Relaxed surfaces of Ra4TiO6 (Amm2)

Miller indices refer to the conventional cell with roughly a = 25.2 Å, b = 5.8 Å, c = 5.8 Å. A slab's termination, or an adsorbate's site, needn't be the most stable one. Unless it was free, the lattice is the bulk crystal's, which may come from another functional.

A (100) slab (24 O, 16 Ra and 4 Ti atoms), relaxed in r2SCAN with the first 28 atoms held:
44
Lattice="4.0921 0 0 0.0284 8.1842 0 0 0 38.2056" pbc="T T F"
O 0.007 0.007 13.587
Ra 2.048 2.041 13.643
O 0.022 4.1 13.587
Ra 2.063 6.133 13.643
Ra 0.002 0.002 16.528
O 1.994 1.987 16.547
Ra 0.017 4.094 16.528
O 2.008 6.079 16.547
O 3.99 2.004 18.479
Ti 2.128 2.121 18.481
O 2.018 3.983 18.479
O 4.004 6.096 18.479
Ti 2.142 6.213 18.481
O 2.032 8.075 18.479
Ra 0.007 0.007 20.526
O 1.999 1.992 20.526
Ra 0.021 4.099 20.526
O 2.013 6.084 20.526
O 3.99 2.004 22.573
Ti 2.128 2.121 22.57
O 2.018 3.983 22.573
O 4.004 6.096 22.573
Ti 2.142 6.213 22.57
O 2.032 8.075 22.573
Ra 0.002 0.002 24.523
O 1.994 1.987 24.504
Ra 0.017 4.094 24.523
O 2.008 6.079 24.504
Ra 2.036 2.015 7.972
Ra 2.051 6.107 7.973
O 0.037 0.102 8.123
O 0.052 4.194 8.123
O 2.044 2.032 10.707
O 2.058 6.124 10.706
Ra 4.092 4.068 10.777
Ra 4.107 8.16 10.777
Ra 2.061 2.054 27.435
Ra 2.075 6.146 27.435
O 0.005 0.005 27.602
O 0.019 4.097 27.602
O 2.032 2.025 30.039
O 2.047 6.117 30.039
Ra 0.011 0.012 30.247
Ra 0.025 4.104 30.247

A (120) slab (48 O, 32 Ra and 8 Ti atoms), relaxed in r2SCAN with the first 32 atoms held:
88
Lattice="5.7972 0 0 2.8986 25.2967 0 0 0 28.2343" pbc="T T F"
O 2.815 21.014 11.997
Ra 5.801 20.995 11.995
Ti 3.004 22.936 12.218
Ra 5.807 24.967 12.451
O 8.619 24.967 12.451
Ti 5.903 1.701 12.685
Ra 2.902 3.642 12.908
O 5.713 3.623 12.906
Ra 5.791 6.508 13.237
O 2.909 6.564 13.244
Ra 2.889 9.327 13.561
O 5.786 9.298 13.558
O 4.241 22.774 13.605
O 7.139 22.763 13.699
O 2.915 12.154 13.886
Ra 5.788 12.154 13.886
O 1.342 1.544 14.073
O 4.241 1.533 14.167
Ra 2.889 14.981 14.211
O 5.786 15.009 14.214
O 2.909 17.744 14.529
Ra 5.791 17.799 14.535
Ra 2.902 20.665 14.864
O 5.713 20.684 14.867
Ti 5.903 22.606 15.087
Ra 2.908 24.637 15.321
O 5.72 24.637 15.321
Ti 3.004 1.371 15.554
O 2.815 3.293 15.775
Ra 5.801 3.312 15.777
Ra 2.892 6.178 16.107
O 5.808 6.234 16.113
O 7.562 23.429 8.185
O 4.489 2.276 8.638
O 5.515 21.749 8.916
Ra 2.983 21.385 9.111
Ti 6.179 23.399 9.303
Ra 0.125 0.083 9.504
O 2.84 0.069 9.457
Ti 3.229 2.054 9.834
O 2.76 3.905 10.026
Ra 5.854 4.066 10.043
Ra 2.933 6.858 10.466
O 5.628 6.925 10.624
Ra 5.796 9.643 10.76
O 4.161 23.139 10.811
O 7.164 23.082 10.821
O 2.864 9.608 10.927
Ra 2.882 12.463 11.12
O 1.315 1.874 11.262
O 4.301 1.866 11.286
O 5.843 12.445 11.299
Ra 5.784 15.282 11.406
O 2.917 15.29 11.568
Ra 2.868 18.041 11.84
O 5.918 17.935 11.974
Ra 5.784 9.006 16.421
O 4.285 22.456 16.471
O 7.091 22.47 16.495
O 2.877 8.931 16.599
Ra 2.879 11.797 16.753
O 1.392 1.196 16.938
O 4.198 1.189 16.968
O 5.804 11.82 16.985
Ra 5.759 14.654 17.103
O 2.842 14.603 17.213
Ra 2.881 17.504 17.654
O 5.792 17.446 17.818
Ra 5.832 20.315 17.755
O 2.711 20.508 17.797
Ti 3.213 22.329 17.945
O 2.796 24.295 18.262
Ra 5.865 24.318 18.277
Ti 0.3 1.03 18.387
O 5.636 2.859 18.633
Ra 2.934 3.045 18.694
O 2.734 5.846 18.705
Ra 5.824 5.889 18.888
O 5.777 8.563 19.054
O 4.488 22.125 19.139
Ra 2.888 8.628 19.271
O 3.019 11.335 19.345
O 1.544 0.938 19.617
Ra 5.752 11.416 19.582
O 5.795 14.268 19.765
Ra 2.838 14.12 19.914
O 3.126 16.652 20.024
Ra 5.7 16.807 20.367

A (213) slab (72 O, 48 Ra and 12 Ti atoms), relaxed in r2SCAN with the first 48 atoms held:
132
Lattice="9.1376 0 0 -1.8199 25.3971 0 0 0 26.6983" pbc="T T F"
Ra 4.576 18.718 11.414
Ra 3.662 0.266 11.485
Ra 0.917 7.207 11.587
O 8.149 2.277 11.875
Ra 7.315 15.778 11.913
O 4.552 21.581 11.905
O 0.916 9.985 11.996
Ti 4.612 23.521 12.006
Ra 3.66 4.221 12.068
O 0.02 23.487 12.221
O 7.321 18.532 12.296
Ra 0.917 12.83 12.409
O 6.374 0.122 12.473
O 3.662 7.132 12.485
Ti 6.432 2.17 12.596
Ra 7.319 21.442 12.727
O 1.84 2.141 12.811
O 0.916 15.673 12.826
Ra 3.656 9.881 12.905
O 6.372 4.058 13.053
O 2.67 23.359 13.098
Ra 0.917 18.453 13.227
Ra 0.003 0.001 13.298
O 3.664 12.701 13.292
Ra 6.396 6.942 13.4
O 4.49 2.013 13.688
Ra 3.656 15.513 13.727
O 0.893 21.316 13.718
O 6.395 9.721 13.81
Ti 0.953 23.257 13.82
Ra 0.001 3.956 13.881
O 5.499 23.223 14.034
O 3.662 18.268 14.109
Ra 6.395 12.565 14.223
O 0.003 6.868 14.299
O 0.895 25.254 14.286
Ti 2.773 1.905 14.41
Ra 3.66 21.177 14.541
O 7.319 1.876 14.625
O 6.395 15.409 14.639
Ra -0.003 9.617 14.719
O 2.713 3.793 14.867
O -0.989 23.095 14.911
Ra 6.396 18.189 15.04
O 0.005 12.436 15.106
Ra 3.662 25.134 15.111
Ra 2.737 6.678 15.214
O 2.736 9.456 15.623
O 3.455 23.288 7.597
Ra 8.486 8.121 7.939
O 6.242 2.919 8.323
Ra 5.817 16.631 8.327
Ra 1.815 4.615 8.555
O 7.237 23.896 8.631
O 4.62 0.713 8.723
O -0.546 10.509 8.677
Ra -0.66 13.214 8.781
Ti 2.624 24.265 8.75
Ra 5.478 21.961 8.946
O 1.645 7.569 8.975
O 5.844 18.964 9.065
Ti 4.766 2.675 9.192
Ra 7.538 0.604 9.346
O 0.074 2.724 9.252
O 4.302 4.548 9.29
O -0.982 16.2 9.326
Ra 1.98 10.4 9.442
O 0.935 23.75 9.368
Ra -0.786 19.096 9.729
O 1.703 13.198 9.848
Ra 4.507 7.426 9.858
O 2.718 2.493 9.996
O 7.263 7.429 10.03
Ti -0.886 23.688 10.034
O -0.963 21.808 10.131
Ra 7.42 4.465 10.233
Ra 1.764 16.071 10.174
O 3.606 23.747 10.289
O 4.531 10.171 10.365
O 4.616 15.884 10.464
O 0.894 0.381 10.611
Ti 1.029 2.268 10.722
Ra 4.521 13.067 10.71
O 1.768 18.681 10.823
O 5.487 2.445 10.905
O 7.282 12.987 11.009
Ra 1.797 21.663 11.011
O 0.996 4.501 11.069
Ra 7.255 10.139 11.056
O 6.242 23.632 11.19
O 0.895 1.755 15.444
Ra 0.094 15.202 15.617
O 6.314 20.866 15.574
Ra 5.534 3.694 15.709
O 5.605 6.708 15.706
O 1.834 22.977 15.758
Ti 6.439 23.064 15.79
O 2.858 15.397 16.098
O 6.368 24.927 16.1
Ra 2.738 12.202 16.179
O 3.641 1.611 16.38
Ti 8.366 1.803 16.374
O 0.003 17.977 16.407
O 8.301 3.66 16.525
Ra 5.564 9.342 16.476
Ra -0.044 21.015 16.508
O 5.59 12.166 16.558
Ra 2.819 17.991 16.794
O 4.578 22.9 16.864
Ra 8.153 6.346 16.977
Ra -0.036 24.839 17.006
O 8.206 9.197 17.232
Ra 5.345 14.863 17.223
O 2.959 20.766 17.242
O 6.368 1.579 17.357
Ti 2.625 22.7 17.399
O 1.503 6.334 17.462
O 7.181 22.7 17.524
O 5.628 17.781 17.571
Ra 1.844 3.455 17.679
Ti 4.635 1.205 17.885
Ra 8.222 12.114 17.854
O 7.864 14.995 17.889
O -0.001 1.344 17.986
Ra 5.477 20.716 18.024
O 2.849 24.734 18.035
O 1.451 11.453 18.179
Ra 1.518 8.948 18.255
O 1.196 22.525 18.391
Ra -1.189 17.34 18.59
Ra 5.635 24.786 18.626
O 3.892 2.244 19.065

A (113) slab (72 O, 48 Ra and 12 Ti atoms), relaxed in r2SCAN with the first 53 atoms held:
132
Lattice="9.1376 0 0 3.6588 25.198 0 0 0 27.3183" pbc="T T F"
Ra 3.656 9.827 11.45
O 5.499 23.215 11.615
O 6.374 0.061 11.721
Ti 6.432 2.113 11.697
O 1.84 2.1 11.913
Ra 3.656 15.503 11.864
O 6.372 4.029 12.017
O 3.662 18.278 12.047
Ra 6.396 6.931 12.155
Ra 3.66 21.211 12.268
O 6.395 9.732 12.363
O 8.149 23.15 12.499
Ra 0.003 0.001 12.553
Ra 6.395 12.598 12.571
O 4.49 2.035 12.797
Ra 9.139 3.987 12.85
O 6.395 15.465 12.781
Ra 6.396 18.266 12.982
O 9.141 6.921 13.057
Ti 6.432 23.1 13.227
Ra 9.135 9.694 13.278
O 6.372 21.157 13.266
O 10.978 23.081 13.443
Ti 2.773 1.979 13.524
O 9.143 12.533 13.461
O 6.374 25.126 13.549
O 7.319 1.966 13.741
Ra 9.135 15.37 13.691
O 2.713 3.896 13.844
O 9.141 18.145 13.875
Ra 2.737 6.798 13.983
Ra 9.139 21.078 14.096
O 2.736 9.599 14.191
O 4.49 23.017 14.327
Ra 2.736 12.465 14.399
Ra 9.141 25.065 14.38
O 0.831 1.902 14.625
O 2.736 15.331 14.609
Ra 5.48 3.854 14.677
Ra 2.737 18.133 14.809
O 5.482 6.788 14.884
Ra 5.476 9.56 15.105
O 11.85 21.024 15.093
Ti 11.911 22.967 15.055
O 5.484 12.4 15.288
O 7.319 22.948 15.271
Ti 8.252 1.846 15.352
O 11.853 24.993 15.376
Ra 5.476 15.237 15.519
O 3.66 1.833 15.569
O 8.192 3.762 15.672
O 5.482 18.012 15.703
O 8.215 9.465 16.019
O 12.482 23.417 8.045
O 8.866 2.441 8.32
Ra 4.856 7.631 8.499
Ra 11.084 21.537 8.733
Ra 7.363 0.304 8.834
O 6.174 23.363 8.856
Ra 4.815 12.888 8.988
O 4.949 10.048 9.054
O 2.525 2.38 9.168
Ra 7.374 4.248 9.262
Ti 4.526 23.422 9.43
O 4.909 15.698 9.519
Ra 4.79 18.401 9.495
O 7.176 7.247 9.589
Ti 0.857 2.272 9.709
Ra 7.492 10.033 9.737
O 4.353 21.266 9.652
O 9.253 23.316 9.767
O 0.747 0.189 9.85
O 7.223 12.799 10.023
O 5.592 2.266 10.082
Ra 7.419 15.608 10.09
O 0.699 4.293 10.249
Ra 7.226 21.474 10.302
Ra 3.575 0.174 10.428
Ra 10.01 7.038 10.402
O 7.173 18.389 10.411
O 3.665 7.082 10.671
O 11.768 23.266 10.728
O 10.023 9.922 10.808
Ra 3.581 4.006 10.868
Ra 10.047 12.743 10.861
O 8.137 2.159 11.013
O 3.653 12.655 11.272
O 9.975 15.581 11.264
Ra 9.95 18.383 11.341
O 10.007 21.196 11.408
Ti 10.054 23.274 11.391
Ra 8.236 6.665 15.791
Ra 5.512 20.883 15.893
Ra 5.486 24.937 16.112
Ra 8.26 12.302 16.267
O 9.994 22.929 16.308
O 1.949 6.661 16.356
Ra 1.815 3.773 16.516
O 6.317 1.71 16.634
Ra 1.881 9.4 16.818
O 1.947 12.195 16.785
O 8.305 15.096 16.753
Ra 8.241 17.988 16.895
Ti 8.124 22.857 16.877
O 8.307 21.009 17.057
O 3.63 22.864 17.073
Ti 4.445 1.717 17.185
Ra 11.022 15.139 17.257
O 11.109 17.948 17.295
O 9.132 1.624 17.363
O 8.244 24.831 17.36
O 4.618 3.527 17.591
Ra 4.513 6.472 17.588
O 4.626 9.26 17.665
Ra 10.981 20.744 17.74
O 6.349 22.739 17.885
Ra 4.465 12.167 17.975
Ra 10.894 24.813 17.959
O 7.015 6.405 18.073
O 4.572 15.02 18.083
O 2.706 1.642 18.227
Ra 7.359 3.702 18.381
O 6.945 11.855 18.488
Ra 4.583 17.8 18.516
Ra 7.077 9.247 18.6
Ti 4.679 22.854 18.596
Ti 1.009 1.307 18.893
O 6.93 17.219 18.878
Ra 7.079 14.78 19.1
O 4.322 24.635 19.223
O 4.07 21.339 19.264
O 9.422 2.511 19.896

A (100) slab (12 O, 8 Ra and 2 Ti atoms), relaxed in r2SCAN with the first 11 atoms held:
22
Lattice="4.0921 0 0 -0.0142 4.0921 0 0 0 38.166" pbc="T T F"
O 4.081 0.011 13.643
Ra 2.046 2.039 13.643
O 2.047 2.038 16.517
Ra -0.008 4.086 16.488
O 4.085 0.007 19.269
Ra 2.044 2.041 19.325
Ra 4.09 0.002 22.211
O 2.098 1.987 22.23
O 0.102 2.004 24.161
Ti 1.964 2.121 24.164
O 2.074 3.983 24.161
Ra 2.064 2.021 7.964
O 4.042 0.05 8.136
O 2.051 2.034 10.666
Ra 0.005 4.073 10.773
Ra 4.086 0.006 26.203
O 2.092 1.993 26.204
O 0.094 2 28.27
Ti 1.97 2.115 28.267
O 2.078 3.991 28.27
Ra 4.079 0.013 30.202
O 2.106 1.979 30.155

A (031) slab (72 O, 48 Ra and 12 Ti atoms), relaxed in r2SCAN with the first 44 atoms held:
132
Lattice="9.163 0 0 0 25.1313 0 0 0 26.0075" pbc="T T F"
Ti 8.152 2.044 11.615
Ti 8.152 23.087 11.615
O 8.325 0 11.673
O 3.758 2.047 11.727
O 8.332 3.979 11.675
Ra 8.259 6.883 11.65
O 8.263 9.692 11.652
Ra 8.261 12.566 11.651
O 8.263 15.44 11.652
Ra 8.259 18.248 11.65
O 8.332 21.153 11.675
O 3.758 23.084 11.727
Ra 1.831 0 12.559
O 6.538 2.047 12.551
Ra 1.837 3.998 12.561
O 1.83 6.939 12.559
Ra 1.849 9.72 12.565
O 1.825 12.566 12.557
Ra 1.849 15.411 12.565
O 1.83 18.192 12.559
Ra 1.837 21.133 12.561
O 6.538 23.084 12.551
Ti 4.491 2.044 13.443
Ti 4.491 23.087 13.443
O 4.664 0 13.5
O 4.67 3.979 13.502
Ra 4.597 6.883 13.478
O 4.601 9.692 13.479
Ra 4.6 12.566 13.479
O 4.601 15.44 13.479
Ra 4.597 18.248 13.478
O 4.67 21.153 13.502
O 0.096 2.047 13.554
O 0.096 23.084 13.554
Ra 7.332 0 14.387
O 2.877 2.047 14.379
Ra 7.339 3.998 14.389
O 7.332 6.939 14.386
Ra 7.35 9.72 14.393
O 7.326 12.566 14.385
Ra 7.35 15.411 14.393
O 7.332 18.192 14.386
Ra 7.339 21.133 14.389
O 2.877 23.084 14.379
O 6.892 3.22 7.408
O 6.892 21.911 7.408
O 6.578 0 7.777
Ra 6.713 7.162 7.942
Ra 6.713 17.969 7.942
Ra 6.716 12.566 7.994
O 1.749 2.127 8.14
O 1.749 23.004 8.14
Ti 6.251 1.833 8.246
Ti 6.251 23.298 8.246
O 6.807 9.702 8.295
O 6.807 15.429 8.295
Ra 0.184 0 8.805
Ra 0.01 3.948 8.829
Ra 0.01 21.183 8.829
O 4.609 2.11 8.956
Ra 0.154 9.756 8.998
Ra 0.154 15.375 8.998
O 4.609 23.021 8.956
O 9.051 6.958 9.085
O 9.094 12.566 9.097
O 9.051 18.174 9.085
Ti 2.64 2.071 9.634
Ti 2.64 23.061 9.634
O 2.732 0 9.835
O 7.307 2.007 9.81
O 7.307 23.124 9.81
O 2.715 4.059 9.942
Ra 2.668 6.826 9.881
Ra 2.73 12.566 9.927
Ra 2.668 18.306 9.881
O 2.715 21.072 9.942
O 2.695 9.74 10.134
O 2.695 15.391 10.134
O 5.486 6.917 10.183
O 5.493 12.566 10.249
O 5.486 18.214 10.183
Ra 5.474 9.729 10.62
Ra 5.474 15.403 10.62
O 0.895 2.043 10.689
Ra 5.381 4.031 10.725
Ra 5.381 21.101 10.725
O 0.895 23.088 10.689
Ra 5.343 0 10.837
O 5.572 2.032 15.337
Ra 1.018 6.908 15.342
Ra 1.018 18.223 15.342
O 5.572 23.1 15.337
O 0.984 0 15.381
Ti 0.881 2.062 15.373
O 0.952 4.068 15.405
O 0.952 21.063 15.405
Ti 0.881 23.069 15.373
Ra 0.979 12.566 15.452
O 0.967 9.723 15.712
O 0.967 15.408 15.712
O 3.817 7.018 15.865
O 3.803 12.566 15.869
O 3.817 18.113 15.865
Ra 3.768 9.717 16.155
Ra 3.768 15.414 16.155
O 8.384 2.014 16.304
Ra 3.68 3.874 16.335
Ra 3.68 21.258 16.335
O 8.384 23.117 16.304
Ra 3.655 0 16.414
Ti 6.332 2.004 17.012
Ra 6.388 6.814 17.021
O 6.536 9.681 16.966
O 6.536 15.45 16.966
Ra 6.388 18.318 17.021
Ti 6.332 23.127 17.012
O 1.77 2.073 17.069
Ra 6.377 12.566 17.074
O 1.77 23.058 17.069
O 6.722 0 17.239
O 6.712 3.933 17.177
O 6.712 21.198 17.177
O 8.896 6.838 17.629
O 8.896 18.293 17.629
O 8.833 12.566 17.708
Ra 0.172 0 17.891
Ra 0.011 4.155 17.927
Ra 0.011 20.976 17.927
O 4.888 2.053 17.974
Ra 8.932 9.687 17.997
Ra 8.932 15.444 17.997
O 4.888 23.079 17.974

A (213) slab (72 O, 48 Ra and 12 Ti atoms), relaxed in r2SCAN with the first 51 atoms held:
132
Lattice="9.1376 0 0 -1.8199 25.3971 0 0 0 27.6333" pbc="T T F"
O 6.374 0.122 11.839
Ra 0.917 12.83 11.776
Ti 6.432 2.17 11.963
Ra 7.319 21.442 12.094
O 1.84 2.141 12.178
O 0.916 15.673 12.192
Ra 3.656 9.881 12.272
O 6.372 4.058 12.42
O 2.67 23.359 12.464
Ra 0.917 18.453 12.593
Ra 0.003 0.001 12.664
O 3.664 12.701 12.658
Ra 6.396 6.942 12.766
O 4.49 2.013 13.055
Ra 3.656 15.513 13.093
O 0.893 21.316 13.085
Ra 0.001 3.956 13.247
O 6.395 9.721 13.176
Ti 0.953 23.257 13.186
O 5.499 23.223 13.4
O 3.662 18.268 13.476
Ra 6.395 12.565 13.589
O 0.003 6.868 13.665
O 0.895 25.254 13.652
Ti 2.773 1.905 13.776
Ra 3.66 21.177 13.907
O 7.319 1.876 13.991
O 6.395 15.409 14.005
Ra -0.003 9.617 14.085
O 2.713 3.793 14.233
O -0.989 23.095 14.277
Ra 6.396 18.189 14.407
O 0.005 12.436 14.472
Ra 3.662 25.134 14.478
Ra 2.737 6.678 14.58
O 0.831 1.749 14.868
Ra -0.003 15.249 14.906
O 6.372 21.052 14.898
O 2.736 9.456 14.989
Ti 6.432 22.992 14.999
Ra 5.48 3.692 15.061
O 1.84 22.958 15.214
O 0.003 18.003 15.289
Ra 2.736 12.301 15.402
O 5.482 6.603 15.478
O 6.374 24.99 15.466
Ti 8.252 1.641 15.589
Ra 0.001 20.913 15.72
O 3.66 1.612 15.804
O 2.736 15.144 15.819
Ra 5.476 9.353 15.898
O 7.016 23.938 8.035
Ra -0.607 13.761 8.117
O 8.873 2.725 8.61
Ra 2.089 10.633 8.643
Ra 5.589 22.028 8.624
O -0.503 16.065 8.843
O 0.714 23.834 8.845
Ra 7.365 0.553 8.985
Ra -0.615 18.972 8.98
Ra 4.851 7.71 9.111
O 1.781 13.099 9.108
Ti -0.936 23.832 9.411
O 2.53 2.623 9.465
O -1.096 21.697 9.472
O 4.45 10.246 9.587
Ra 2.014 16.117 9.615
Ra 7.383 4.422 9.688
O 3.784 23.72 9.777
O 0.759 0.388 9.972
Ti 0.868 2.434 9.987
O 1.753 18.734 10.022
Ra 4.626 13.175 10.098
O 7.125 7.577 10.161
O 7.38 12.997 10.206
Ra 1.777 21.865 10.194
O 5.588 2.434 10.357
Ra 3.58 0.322 10.599
Ra 7.349 10.196 10.648
O 4.557 15.761 10.552
O 0.686 4.48 10.656
O 6.297 23.594 10.71
O 0.972 10.114 10.772
Ra 4.503 18.771 10.976
Ra 0.864 7.087 11.084
O 3.652 7.249 11.199
O 7.313 18.551 11.169
O 4.545 21.452 11.207
O 8.133 2.268 11.257
Ra 3.581 4.088 11.326
Ra 7.295 15.856 11.25
Ti 4.587 23.589 11.407
O 0.041 23.475 11.605
O 5.602 12.482 15.863
O 8.193 3.427 16.132
O 4.544 22.842 16.18
Ra 0.012 24.887 16.214
O 8.294 9.374 16.368
Ra 2.74 17.933 16.434
Ra 8.236 6.53 16.586
Ra 5.542 15.026 16.668
O 6.292 1.344 16.833
O 1.885 6.209 16.833
O 5.665 17.931 16.759
O 2.85 20.875 16.832
Ti 2.661 22.752 16.803
Ra 1.796 3.495 16.969
O 7.299 22.734 16.997
Ra 8.086 11.907 17.184
Ti 4.44 1.382 17.417
O -0.945 14.953 17.439
O 2.79 24.574 17.433
Ra 5.485 20.584 17.526
O 0.019 1.18 17.616
O 1.448 11.97 17.604
Ra 1.884 9.216 17.727
O 0.87 22.529 17.793
O 4.576 3.099 17.944
O 4.268 8.7 17.987
Ra 5.43 24.598 18.033
Ra -0.881 17.655 18.09
Ra 4.575 6.211 18.254
Ra 1.529 14.562 18.427
O 1.464 17.042 18.363
O 2.75 1.108 18.452
O 7.01 5.538 18.501
Ti -0.788 22.58 18.526
Ra 7.305 3.133 18.847
O -1.374 20.984 19.021
Ti 1.048 0.765 19.114
O -1.155 24.267 19.321
O 0.389 1.891 20.222

A (010) slab (48 O, 32 Ra and 8 Ti atoms), relaxed in r2SCAN with the first 40 atoms held:
88
Lattice="5.7972 0 0 0 25.1313 0 0 0 27.3796" pbc="T T F"
Ra 2.908 0 12.246
O 5.72 0 12.246
Ti 0.106 2.044 12.246
Ra 2.902 3.998 12.246
O 5.713 3.979 12.246
O 2.909 6.939 12.246
Ra 5.791 6.883 12.246
Ra 2.889 9.72 12.246
O 5.786 9.692 12.246
O 2.915 12.566 12.246
Ra 5.788 12.566 12.246
Ra 2.889 15.411 12.246
O 5.786 15.44 12.246
O 2.909 18.192 12.246
Ra 5.791 18.248 12.246
Ra 2.902 21.133 12.246
O 5.713 21.153 12.246
Ti 0.106 23.087 12.246
O 1.342 2.047 13.643
O 1.342 23.084 13.643
O 4.241 2.047 13.737
O 4.241 23.084 13.737
Ra 0.01 0 15.134
O 2.822 0 15.134
Ti 3.004 2.044 15.134
Ra 0.003 3.998 15.134
O 2.815 3.979 15.134
O 0.011 6.939 15.134
Ra 2.892 6.883 15.134
O 2.888 9.692 15.134
Ra 5.788 9.72 15.134
O 0.016 12.566 15.134
Ra 2.889 12.566 15.134
O 2.888 15.44 15.134
Ra 5.788 15.411 15.134
O 0.011 18.192 15.134
Ra 2.892 18.248 15.134
Ra 0.003 21.133 15.134
O 2.815 21.153 15.134
Ti 3.004 23.087 15.134
O 4.444 2.091 8.173
O 4.444 23.04 8.173
Ra 0.053 0 9.265
O 2.797 0 9.292
Ra 0.023 4.061 9.335
Ra 0.023 21.07 9.335
Ti 3.189 2.025 9.395
O 2.729 3.889 9.357
Ra 2.918 6.925 9.446
Ra 5.794 9.724 9.427
Ra 5.794 15.407 9.427
Ra 2.918 18.206 9.446
O 2.729 21.242 9.357
Ti 3.189 23.106 9.395
Ra 2.912 12.566 9.452
O 5.597 6.978 9.61
O 2.8 9.677 9.565
O 5.621 12.566 9.601
O 2.8 15.454 9.565
O 5.597 18.154 9.61
O 1.287 2.029 10.804
O 1.287 23.102 10.804
O 4.281 2.036 10.851
O 4.281 23.095 10.851
O 1.382 2.036 16.529
O 1.382 23.095 16.529
O 4.186 2.029 16.576
O 4.186 23.102 16.576
O 2.699 6.978 17.77
O 5.699 9.677 17.815
O 2.723 12.566 17.779
O 5.699 15.454 17.815
O 2.699 18.154 17.77
Ra 0.019 6.925 17.934
Ra 0.013 12.566 17.928
Ra 0.019 18.206 17.934
Ti 0.29 2.025 17.984
O 5.628 3.889 18.022
Ra 2.922 4.061 18.045
Ra 2.896 9.724 17.952
Ra 2.896 15.407 17.952
Ra 2.922 21.07 18.045
O 5.628 21.242 18.022
Ti 0.29 23.106 17.984
Ra 2.951 0 18.115
O 5.696 0 18.087
O 1.546 2.091 19.207
O 1.546 23.04 19.207

A (102) slab (48 O, 32 Ra and 8 Ti atoms), relaxed in r2SCAN with the first 31 atoms held:
88
Lattice="5.7771 0 0 -2.8885 25.2979 0 0 0 27.5501" pbc="T T F"
Ra 0 18.459 11.625
Ra 2.889 21.327 11.946
O 0 21.336 12.035
Ti 0 23.279 12.068
Ra 0 0.001 12.398
Ti 2.889 2.043 12.536
O 0 25.289 12.484
O 2.889 3.943 12.946
Ra 0 3.972 12.862
Ra 2.889 6.837 13.203
O 0 6.894 13.192
O 2.889 9.626 13.529
Ra 0 9.655 13.53
O -1.492 23.086 13.719
O 1.492 23.086 13.719
O 0 12.485 13.831
Ra 2.889 12.482 13.856
O 1.397 1.855 14.188
O 4.38 1.855 14.188
Ra 0 15.309 14.182
O 2.889 15.337 14.187
O 0 18.074 14.481
Ra 2.889 18.127 14.505
Ra 0 20.995 14.826
O 2.889 21.004 14.914
Ti 2.889 22.947 14.948
Ra 0 24.967 15.277
Ti 0 1.711 15.416
O 2.889 24.957 15.363
Ra 2.889 3.64 15.742
O 2.889 6.562 16.071
Ra 2.895 13.446 8.035
O -1.163 23.604 8.111
Ra 0.017 16.273 8.41
O 2.908 15.828 8.453
O 1.422 2.688 8.587
O 4.41 2.71 8.571
Ra 2.934 18.955 8.681
O -0.045 18.691 8.908
Ra 0.128 21.611 9.045
O 2.792 21.642 9.064
Ra 2.941 0.594 9.201
Ti -2.485 23.576 9.272
O 2.794 25.289 9.412
Ti 0.022 2.692 9.632
Ra 2.906 4.398 9.84
O 0.024 4.522 10.23
Ra 0.017 7.154 10.435
O 2.874 12.975 10.394
O 2.84 7.409 10.562
Ra 2.891 9.928 10.776
O -1.457 23.345 10.844
O 1.303 23.355 10.833
O 0.001 10.184 10.902
O 0.017 15.728 10.886
Ra 0.003 12.77 11.133
O 2.902 18.454 11.177
O 1.486 2.162 11.33
O 4.293 2.184 11.339
Ra 2.895 15.7 11.323
O -0.135 3.502 15.999
Ra -0.021 6.645 16.199
O 2.798 12.23 16.285
Ra 2.849 9.442 16.521
O -0.015 9.419 16.556
Ra -0.244 12.228 16.583
O 1.503 22.736 16.56
O -1.431 22.788 16.726
O 0.268 15.019 16.78
O 1.345 1.46 16.988
O 3.036 18.139 17.023
Ra -0.034 17.585 17.255
O 4.162 1.201 17.611
Ti 0.104 22.339 17.69
O 0.072 20.479 17.774
Ra 2.939 20.515 17.78
Ra 2.332 14.05 18.017
Ti 2.542 1.697 18.367
Ra 2.868 24.57 18.417
O 2.705 3.516 18.589
O -0.157 5.998 18.686
Ra -0.169 3.393 18.806
O 0.772 12.157 18.866
Ra 2.865 6.312 18.968
O 2.626 8.825 19.008
O 0.421 23.208 19.144
Ra 0.256 9.669 19.342
O 1.651 1 19.702
